Relaxed structures: P63/mmc La(0001) on Fm-3m Au(110)

8 cells of La(0001) on 8 of Au(110), with [1-540] along [3-3-2]; the film is strained by +1.8% and −3.6% in the plane and +1.1% along its normal. The learned potential PET-MAD placed the film on the substrate, for up to three pairs of terminations. DFT then relaxed up to 6 Å on each side of the interface, with the rest of the substrate held and the rest of the film rigid, and the same atoms of each slab alone.

The interface (Au64La32), relaxed in r2SCAN+rVV10:
96
Lattice="-8.722 -4.1116 0 5.8147 -8.2232 0 0 0 34.56" pbc="T T F"
Au -4.355 -10.283 6.734
Au -1.448 -10.283 6.734
Au -7.262 -6.171 6.734
Au -4.355 -6.171 6.734
Au -1.448 -6.171 6.734
Au 1.46 -6.171 6.734
Au -4.355 -2.059 6.734
Au -1.448 -2.059 6.734
Au -5.81 -8.227 7.992
Au -2.903 -8.227 7.992
Au 0.004 -8.227 7.992
Au 2.912 -8.227 7.992
Au -8.717 -4.115 7.992
Au -5.81 -4.115 7.992
Au -2.903 -4.115 7.992
Au 0.004 -4.115 7.992
Au -4.357 -10.28 9.576
Au -1.45 -10.28 9.576
Au -7.264 -6.169 9.576
Au -4.357 -6.169 9.576
Au -1.45 -6.169 9.576
Au 1.458 -6.169 9.576
Au -4.357 -2.057 9.576
Au -1.45 -2.057 9.576
Au -5.813 -8.223 10.991
Au -2.906 -8.223 10.991
Au 0.001 -8.223 10.991
Au 2.909 -8.223 10.991
Au -8.72 -4.111 10.991
Au -5.813 -4.111 10.991
Au -2.906 -4.111 10.991
Au 0.001 -4.111 10.991
Au -7.203 -6.212 12.419
Au 1.447 -6.206 12.419
Au -1.515 -6.113 12.408
Au -1.439 -2.021 12.422
Au -1.462 -10.284 12.478
Au 1.431 -10.198 12.497
Au -4.364 -6.168 12.456
Au 4.381 -6.229 12.494
Au -0.285 -8.177 13.799
Au -8.461 -4.163 13.816
Au 2.913 -4.275 13.88
Au 0.014 -4.106 13.893
Au -2.925 -3.936 13.863
Au -3.021 -8.251 13.983
Au 2.929 -8.224 13.991
Au -5.726 -4.058 13.975
Au 1.147 -6.407 15.22
Au -1.126 -1.849 15.247
Au -1.647 -5.911 15.31
Au -3.74 -10.562 15.422
Au 0.819 -9.979 15.416
Au -7.057 -6.4 15.357
Au -4.356 -6.124 15.359
Au 2.907 -5.019 16.592
Au -2.949 -3.191 16.577
Au 2.937 -8.219 16.858
Au -3.328 -8.086 17.029
Au -0.488 -7.716 17.036
Au 0.001 -4.13 17.031
Au -8.265 -4.572 17.07
Au -5.428 -4.244 17.111
Au -1.459 -10.254 17.218
La -2.651 -5.418 18.326
La -6.113 -6.933 18.392
La 1.238 -9.838 18.652
La 4.579 -6.544 18.679
La 1.189 -6.207 18.895
La -1.145 -2.084 18.871
La -1.965 -8.314 19.785
La -6.831 -3.894 19.816
La -3.711 -7.08 22.087
La -0.852 -4.708 22.051
La -4.32 -3.67 22.121
La 3.673 -9.121 22.201
La 0.229 -8.213 22.203
La 2.918 -5.593 22.212
La 1.536 -2.195 22.19
La -2.432 -10.803 22.398
La 1.707 -9.553 25.155
La -1.927 -8.525 25.155
La -5.561 -7.497 25.155
La 4.251 -6.983 25.155
La 0.617 -5.955 25.155
La -3.017 -4.927 25.155
La -6.651 -3.899 25.155
La -0.473 -2.357 25.155
La -0.363 -10.095 27.934
La -3.997 -9.067 27.934
La 2.181 -7.526 27.934
La -1.453 -6.498 27.934
La -5.087 -5.47 27.934
La 1.091 -3.928 27.934
La -2.543 -2.9 27.934
La 0.001 -0.33 27.934

The strained slab of P63/mmc La(0001) alone (La32), relaxed in r2SCAN+rVV10:
32
Lattice="-8.722 -4.1116 0 5.8147 -8.2232 0 0 0 22.4" pbc="T T F"
La 1.572 -9.353 6.815
La -2.049 -8.311 6.829
La -5.689 -7.271 6.8
La -0.57 -2.145 6.832
La 4.126 -6.625 6.917
La 0.525 -5.615 6.918
La -3.139 -4.599 6.921
La -6.757 -3.571 6.941
La 3.723 -8.836 9.629
La 0.094 -7.811 9.637
La -3.552 -6.793 9.649
La -2.441 -10.368 9.735
La -7.175 -5.763 9.662
La 2.642 -5.219 9.739
La -0.992 -4.2 9.733
La -4.63 -3.173 9.74
La 1.647 -9.09 12.76
La -1.987 -8.063 12.76
La -5.621 -7.035 12.76
La 4.191 -6.521 12.76
La 0.557 -5.493 12.76
La -3.077 -4.465 12.76
La -6.711 -3.437 12.76
La -0.533 -1.895 12.76
La -2.967 -12.203 15.538
La -0.423 -9.633 15.538
La -4.057 -8.605 15.538
La 2.121 -7.063 15.538
La -1.513 -6.035 15.538
La -5.147 -5.007 15.538
La 1.031 -3.465 15.538
La -2.603 -2.438 15.538
